Relaxed structures: V4InAlC2

In V4InAlC2, one In atom in 4 was replaced by Si or Ga. All runs used one cell of 32 atoms, in which the atoms and the lattice relaxed.

V4InAlC2 (P-6m2), relaxed in r2SCAN+SOC:
{"group": "P-6m2", "cell": {"a": 2.949, "c": 13.324}, "sites": [["Al", "1d", "1/3", "2/3", 0.5], ["C", "2i", "2/3", "1/3", 0.2567], ["In", "1a", 0, 0, 0], ["V", "2g", 0, 0, 0.3389], ["V", "2h", "1/3", "2/3", 0.1763]]}

V4InAlC2 (P-6m2), relaxed in HSEsol:
{"group": "P-6m2", "cell": {"a": 2.913, "c": 13.134}, "sites": [["Al", "1d", "1/3", "2/3", 0.5], ["C", "2i", "2/3", "1/3", 0.2567], ["In", "1a", 0, 0, 0], ["V", "2g", 0, 0, 0.3384], ["V", "2h", "1/3", "2/3", 0.1766]]}

V4InAlC2 (P-6m2), relaxed in HSE06:
{"group": "P-6m2", "cell": {"a": 2.934, "c": 13.22}, "sites": [["Al", "1d", "1/3", "2/3", 0.5], ["C", "2i", "2/3", "1/3", 0.2571], ["In", "1a", 0, 0, 0], ["V", "2g", 0, 0, 0.3386], ["V", "2h", "1/3", "2/3", 0.1773]]}

Si substituting for In in V4InAlC2 (P-6m2), 1 in 4, relaxed in r2SCAN:
{"group": "P-6m2", "cell": {"a": 5.876, "c": 13.154}, "sites": [["Al", "1b", 0, 0, 0.5], ["Al", "3k", 0.5005, 0.001, 0.5], ["C", "2i", "2/3", "1/3", 0.2517], ["C", "6n", 0.1671, 0.3342, 0.2542], ["In", "3j", 0.3307, 0.1653, 0], ["Si", "1c", "1/3", "2/3", 0], ["V", "2g", 0, 0, 0.1741], ["V", "2h", "1/3", "2/3", 0.3375], ["V", "6n", 0.0059, 0.5029, 0.1699], ["V", "6n", 0.3353, 0.1676, 0.3367]]}

Si substituting for In in V4InAlC2 (P-6m2), 1 in 4, relaxed in PBEsol:
{"group": "P-6m2", "cell": {"a": 5.848, "c": 13.072}, "sites": [["Al", "1b", 0, 0, 0.5], ["Al", "3k", 0.5005, 0.001, 0.5], ["C", "2i", "2/3", "1/3", 0.2514], ["C", "6n", 0.1671, 0.3341, 0.2541], ["In", "3j", 0.3308, 0.1654, 0], ["Si", "1c", "1/3", "2/3", 0], ["V", "2g", 0, 0, 0.1737], ["V", "2h", "1/3", "2/3", 0.3371], ["V", "6n", 0.0058, 0.5029, 0.1698], ["V", "6n", 0.3352, 0.1676, 0.3363]]}

Si substituting for In in V4InAlC2 (P-6m2), 1 in 4, relaxed in r2SCAN+SOC:
{"group": "P-6m2", "cell": {"a": 5.876, "c": 13.152}, "sites": [["Al", "1b", 0, 0, 0.5], ["Al", "3k", 0.5005, 0.001, 0.5], ["C", "2i", "2/3", "1/3", 0.2517], ["C", "6n", 0.1671, 0.3342, 0.2541], ["In", "3j", 0.3307, 0.1653, 0], ["Si", "1c", "1/3", "2/3", 0], ["V", "2g", 0, 0, 0.1741], ["V", "2h", "1/3", "2/3", 0.3375], ["V", "6n", 0.0059, 0.5029, 0.1698], ["V", "6n", 0.3352, 0.1676, 0.3367]]}

Si substituting for In in V4InAlC2 (P-6m2), 1 in 4, relaxed in HSEsol:
{"group": "P-6m2", "cell": {"a": 5.809, "c": 12.95}, "sites": [["Al", "1b", 0, 0, 0.5], ["Al", "3k", 0.5008, 0.0015, 0.5], ["C", "2i", "2/3", "1/3", 0.2515], ["C", "6n", 0.1673, 0.3347, 0.2542], ["In", "3j", 0.3305, 0.1652, 0], ["Si", "1c", "1/3", "2/3", 0], ["V", "2g", 0, 0, 0.1745], ["V", "2h", "1/3", "2/3", 0.3371], ["V", "6n", 0.0064, 0.5032, 0.1702], ["V", "6n", 0.3353, 0.1676, 0.3359]]}

Si substituting for In in V4InAlC2 (P-6m2), 1 in 4, relaxed in HSE06:
{"group": "P-6m2", "cell": {"a": 5.85, "c": 13.031}, "sites": [["Al", "1b", 0, 0, 0.5], ["Al", "3k", 0.5009, 0.0017, 0.5], ["C", "2i", "2/3", "1/3", 0.2517], ["C", "6n", 0.1674, 0.3348, 0.2545], ["In", "3j", 0.3304, 0.1652, 0], ["Si", "1c", "1/3", "2/3", 0], ["V", "2g", 0, 0, 0.1752], ["V", "2h", "1/3", "2/3", 0.3373], ["V", "6n", 0.0067, 0.5034, 0.1707], ["V", "6n", 0.3353, 0.1676, 0.3359]]}

Ga substituting for In in V4InAlC2 (P-6m2), 1 in 4, relaxed in r2SCAN:
{"group": "P-6m2", "cell": {"a": 5.872, "c": 13.253}, "sites": [["Al", "1b", 0, 0, 0.5], ["Al", "3k", 0.5003, 0.0005, 0.5], ["C", "2i", "2/3", "1/3", 0.2539], ["C", "6n", 0.1669, 0.3338, 0.2551], ["Ga", "1c", "1/3", "2/3", 0], ["In", "3j", 0.3323, 0.1662, 0], ["V", "2g", 0, 0, 0.1749], ["V", "2h", "1/3", "2/3", 0.3381], ["V", "6n", 0.0029, 0.5014, 0.1729], ["V", "6n", 0.3344, 0.1672, 0.3377]]}

Ga substituting for In in V4InAlC2 (P-6m2), 1 in 4, relaxed in PBEsol:
{"group": "P-6m2", "cell": {"a": 5.846, "c": 13.165}, "sites": [["Al", "1b", 0, 0, 0.5], ["Al", "3k", 0.5003, 0.0005, 0.5], ["C", "2i", "2/3", "1/3", 0.2537], ["C", "6n", 0.1669, 0.3338, 0.255], ["Ga", "1c", "1/3", "2/3", 0], ["In", "3j", 0.3324, 0.1662, 0], ["V", "2g", 0, 0, 0.1745], ["V", "2h", "1/3", "2/3", 0.3377], ["V", "6n", 0.0028, 0.5014, 0.1727], ["V", "6n", 0.3344, 0.1672, 0.3373]]}

Ga substituting for In in V4InAlC2 (P-6m2), 1 in 4, relaxed in r2SCAN+SOC:
{"group": "P-6m2", "cell": {"a": 5.872, "c": 13.251}, "sites": [["Al", "1b", 0, 0, 0.5], ["Al", "3k", 0.5003, 0.0005, 0.5], ["C", "2i", "2/3", "1/3", 0.2539], ["C", "6n", 0.1669, 0.3338, 0.2551], ["Ga", "1c", "1/3", "2/3", 0], ["In", "3j", 0.3323, 0.1662, 0], ["V", "2g", 0, 0, 0.1748], ["V", "2h", "1/3", "2/3", 0.338], ["V", "6n", 0.0028, 0.5014, 0.1728], ["V", "6n", 0.3343, 0.1672, 0.3377]]}

Ga substituting for In in V4InAlC2 (P-6m2), 1 in 4, relaxed in HSEsol:
{"group": "P-6m2", "cell": {"a": 5.799, "c": 13.067}, "sites": [["Al", "1b", 0, 0, 0.5], ["Al", "3k", 0.5003, 0.0005, 0.5], ["C", "2i", "2/3", "1/3", 0.2539], ["C", "6n", 0.1669, 0.3339, 0.2551], ["Ga", "1c", "1/3", "2/3", 0], ["In", "3j", 0.3324, 0.1662, 0], ["V", "2g", 0, 0, 0.1749], ["V", "2h", "1/3", "2/3", 0.3376], ["V", "6n", 0.0028, 0.5014, 0.173], ["V", "6n", 0.3343, 0.1672, 0.3372]]}

Ga substituting for In in V4InAlC2 (P-6m2), 1 in 4, relaxed in HSE06:
{"group": "P-6m2", "cell": {"a": 5.84, "c": 13.153}, "sites": [["Al", "1b", 0, 0, 0.5], ["Al", "3k", 0.5003, 0.0006, 0.5], ["C", "2i", "2/3", "1/3", 0.2543], ["C", "6n", 0.1669, 0.3339, 0.2554], ["Ga", "1c", "1/3", "2/3", 0], ["In", "3j", 0.3325, 0.1662, 0], ["V", "2g", 0, 0, 0.1757], ["V", "2h", "1/3", "2/3", 0.3378], ["V", "6n", 0.0029, 0.5014, 0.1738], ["V", "6n", 0.3343, 0.1671, 0.3373]]}
